Relaxed surfaces of NiPt2Hf3 (C2/c)

Miller indices refer to the conventional cell with roughly a = 9.1 Å, b = 10.2 Å, c = 5.4 Å, beta = 120.1°. A slab's termination, or an adsorbate's site, needn't be the most stable one. Unless it was free, the lattice is the bulk crystal's, which may come from another functional.

A (010) slab (18 Hf, 6 Ni and 12 Pt atoms), relaxed in r2SCAN:
36
Lattice="5.3869 0 0 -0.7917 7.8175 0 0 0 28.1199" pbc="T T F"
Hf 1.347 0 7.627
Hf 4.638 2.552 7.662
Hf 2.651 5.265 7.662
Ni 4.04 0 8.112
Pt 2.005 2.649 8.053
Pt -0.103 5.168 8.053
Pt 0.318 1.249 9.879
Ni 3.644 3.909 9.868
Pt 1.584 6.569 9.879
Hf 3.062 1.366 10.402
Hf 0.951 3.909 10.437
Hf 4.226 6.451 10.402
Hf 0.367 1.358 12.641
Hf 3.644 3.909 12.579
Hf 1.535 6.459 12.641
Ni 0.951 3.909 13.125
Pt 2.998 1.253 13.16
Pt 4.291 6.565 13.16
Ni 1.347 0 14.995
Pt 4.687 2.656 14.96
Pt 2.602 5.161 14.96
Hf 4.04 0 15.541
Hf 1.931 2.551 15.479
Hf -0.029 5.267 15.479
Hf 1.347 0 17.683
Hf 4.622 2.543 17.718
Hf 2.667 5.275 17.718
Pt 1.98 2.66 18.241
Pt -0.078 5.158 18.241
Ni 4.04 0 18.252
Ni 3.644 3.909 20.008
Pt 0.292 1.259 20.067
Pt 1.609 6.558 20.067
Hf 3.047 1.356 20.458
Hf 0.951 3.909 20.493
Hf 4.242 6.461 20.458

A (11-2) slab (30 Hf, 10 Ni and 20 Pt atoms), relaxed in r2SCAN:
60
Lattice="6.8071 0 0 -3.3525 12.3943 0 0 0 25.9666" pbc="T T F"
Pt 1.635 5.058 7.572
Pt -1.645 9.18 7.636
Hf 0.321 2.644 7.669
Hf 0.465 11.011 7.708
Hf 3.807 6.73 7.796
Ni 5.086 0.972 7.855
Hf 3.798 3.427 8.213
Hf 0.355 7.487 8.211
Pt 2.405 1.024 8.252
Pt 2.424 9.198 8.264
Ni -1.014 5.121 8.367
Hf -3.124 11.679 8.352
Pt 5.982 2.974 9.993
Ni 2.594 7.099 10.026
Pt -0.858 11.197 10.025
Hf 1.274 4.75 10.132
Hf -2.165 8.794 10.202
Hf 4.633 0.531 10.28
Hf 1.184 1.28 10.714
Hf 4.594 5.442 10.708
Hf 1.317 9.595 10.669
Pt -0.021 7.192 10.823
Pt 3.294 3.016 10.872
Ni 3.355 11.342 10.923
Ni 3.332 0.853 12.622
Pt -0.097 4.953 12.606
Pt 3.385 9.141 12.579
Hf 5.401 2.538 12.739
Hf 2.092 6.674 12.687
Hf -1.297 10.88 12.677
Hf 1.991 3.29 13.227
Ni 4.061 4.975 13.345
Hf -1.47 7.343 13.29
Hf 1.947 11.548 13.279
Pt 0.683 0.874 13.361
Pt 0.655 9.081 13.388
Ni 0.684 6.88 15.043
Pt 4.098 2.812 15.094
Pt -2.747 11.03 15.144
Hf 2.799 0.386 15.258
Hf -0.599 4.548 15.253
Hf 2.723 8.627 15.298
Hf 2.759 5.297 15.687
Hf 6.118 1.078 15.835
Hf -0.603 9.428 15.765
Pt 4.898 7.025 15.942
Ni 1.446 11.124 15.94
Pt 1.41 2.854 15.973
Ni 1.599 0.707 17.6
Hf 0.357 6.543 17.615
Pt 4.987 4.804 17.715
Pt 1.616 9.024 17.703
Hf 3.594 2.401 17.754
Hf 3.684 10.735 17.756
Ni 2.307 4.856 18.112
Hf 0.233 11.493 18.171
Hf 0.264 3.184 18.297
Hf 3.574 7.211 18.259
Pt -1.122 9.042 18.331
Pt 5.757 0.77 18.394

A (310) slab (30 Hf, 10 Ni and 20 Pt atoms), relaxed in r2SCAN:
60
Lattice="5.3869 0 0 2.2976 15.7255 0 0 0 26.0036" pbc="T T F"
Pt 2.5 9.459 7.648
Hf 5.213 9.999 7.716
Pt 6.949 14.789 7.687
Hf 4.22 15.298 7.749
Ni 3.602 4.337 7.805
Hf 0.904 4.887 7.783
Hf 2.571 12.171 8.212
Hf 4.615 1.698 8.339
Pt 1.947 2.247 8.273
Hf 3.604 6.904 8.31
Pt 5.183 12.65 8.321
Ni 6.236 7.426 8.356
Ni 3.628 14.2 9.964
Pt 5.663 3.662 10.069
Pt 4.748 8.921 10.073
Hf 3.019 4.189 10.215
Hf 1.999 9.4 10.23
Hf 6.301 14.706 10.229
Hf 1.411 1.049 10.687
Hf 5.788 6.339 10.704
Hf 4.698 11.574 10.765
Pt 2.066 12.105 10.815
Ni 4.103 1.576 10.896
Pt 3.046 6.838 10.973
Pt 2.418 3.007 12.602
Ni 1.345 8.266 12.602
Hf 3.096 14.023 12.632
Pt 5.733 13.459 12.651
Hf 5.048 3.516 12.758
Hf 4.035 8.841 12.774
Hf 3.428 0.43 13.246
Hf 6.739 10.831 13.23
Pt 0.671 0.94 13.402
Hf 2.291 5.649 13.372
Pt 5.041 6.213 13.352
Ni 4.042 11.406 13.402
Pt 2.341 12.834 15.03
Ni 4.374 2.37 15.108
Pt 3.321 7.566 15.188
Hf 6.076 8.098 15.239
Hf 1.679 2.897 15.316
Hf 4.986 13.333 15.3
Hf 4.473 4.966 15.775
Hf 3.388 10.272 15.773
Hf 2.368 15.483 15.789
Pt 2.813 0.285 15.934
Pt 6.026 10.751 15.93
Ni 1.759 5.472 16.04
Ni 4.538 12.246 17.648
Pt 1.142 1.699 17.73
Hf 3.862 2.248 17.664
Pt 5.591 7.022 17.682
Hf 7.17 12.768 17.693
Hf 2.816 7.501 17.792
Hf 4.483 14.785 18.22
Ni 7.172 15.335 18.199
Hf 1.167 4.374 18.255
Pt 3.825 4.883 18.317
Hf 5.561 9.672 18.288
Pt 2.887 10.213 18.355

A (100) slab (18 Hf, 6 Ni and 12 Pt atoms), relaxed in r2SCAN with the first 12 atoms held:
36
Lattice="5.3869 0 0 0 10.1546 0 0 0 25.4707" pbc="T T F"
Ni 4.436 3.462 11.409
Hf 1.743 4.021 11.409
Hf 4.436 6.133 11.409
Ni 1.743 6.693 11.409
Pt 2.789 1.641 12.664
Pt 0.096 8.514 12.664
Hf 0.035 1.115 12.763
Hf 2.729 9.04 12.763
Hf 3.846 3.963 13.963
Hf 1.152 6.192 13.963
Pt 1.092 3.437 14.062
Pt 3.785 6.718 14.062
Hf 1.335 1.029 7.624
Hf 4.028 9.126 7.624
Ni 4.035 1.531 7.725
Ni 1.342 8.624 7.725
Pt 2.381 3.435 8.765
Pt 5.074 6.72 8.765
Hf 5.041 3.984 8.877
Hf 2.348 6.17 8.877
Hf 3.44 1.107 10.097
Pt 0.682 1.649 10.14
Pt 3.375 8.506 10.14
Hf 0.746 9.048 10.097
Hf 2.167 1.049 15.294
Hf 4.86 9.105 15.294
Ni 4.865 1.603 15.356
Ni 2.171 8.551 15.356
Pt 3.292 3.448 16.585
Hf 0.526 3.976 16.624
Hf 3.219 6.179 16.624
Pt 0.598 6.706 16.585
Hf 4.27 1.1 17.787
Pt 1.541 1.57 17.799
Pt 4.234 8.584 17.799
Hf 1.577 9.055 17.787

A (100) slab (36 Hf, 12 Ni and 24 Pt atoms), relaxed in r2SCAN:
72
Lattice="5.3869 0 0 0 20.3093 0 0 0 26.7262" pbc="T T F"
Hf 1.346 0.984 7.639
Hf 4.027 19.264 7.71
Ni 4.033 1.502 7.788
Ni 1.346 18.749 7.788
Pt 2.334 3.42 8.699
Hf 2.282 6.135 8.814
Pt 5.018 6.64 8.842
Pt 5.07 16.874 8.815
Hf 4.996 3.935 8.897
Pt 2.348 13.675 8.924
Hf 5 14.172 8.931
Hf 2.352 16.373 8.992
Pt 3.265 8.534 10.011
Hf 0.648 9.056 10.001
Hf 3.365 11.282 10.046
Pt 0.668 1.629 10.129
Pt 0.592 11.797 10.088
Hf 3.415 1.104 10.173
Pt 3.419 18.668 10.247
Hf 0.78 19.19 10.177
Hf 1.808 4.01 11.326
Hf 4.397 6.128 11.338
Ni 1.713 6.669 11.253
Ni 4.5 3.45 11.423
Ni 4.469 13.647 11.402
Hf 1.761 14.193 11.444
Hf 4.526 16.273 11.461
Ni 1.841 16.843 11.513
Pt 0.118 8.516 12.568
Hf 2.742 9.061 12.613
Pt 2.814 11.819 12.622
Hf 0.057 11.268 12.686
Hf 0.084 1.09 12.777
Pt 2.839 1.632 12.762
Pt 0.126 18.634 12.762
Hf 2.759 19.186 12.881
Hf 1.122 6.201 13.846
Hf 3.797 3.987 13.95
Pt 1.042 3.445 13.965
Pt 3.755 6.753 13.964
Hf 3.824 14.119 14.04
Pt 1.067 13.567 14.104
Hf 1.139 16.325 14.113
Pt 3.763 16.871 14.158
Ni 2.04 8.544 15.213
Ni 4.768 1.627 15.304
Hf 4.742 9.114 15.265
Hf 2.12 11.194 15.282
Ni 4.799 11.74 15.325
Hf 2.073 1.068 15.4
Hf 4.871 19.259 15.388
Ni 2.168 18.718 15.473
Hf 3.101 6.196 16.549
Pt 0.462 6.719 16.479
Pt 3.213 3.449 16.597
Hf 0.466 3.973 16.554
Pt 3.289 13.589 16.639
Hf 0.516 14.105 16.68
Hf 3.233 16.33 16.725
Pt 0.616 16.852 16.715
Hf 1.529 9.014 17.735
Hf 4.272 1.142 17.83
Hf 4.268 11.215 17.795
Pt 1.533 11.712 17.802
Pt 4.198 8.513 17.912
Pt 4.25 18.746 17.884
Hf 1.599 19.251 17.912
Pt 1.547 1.657 18.028
Ni 5.235 3.576 18.939
Ni 2.535 6.638 18.938
Hf 5.241 6.123 19.016
Hf 2.535 4.093 19.087
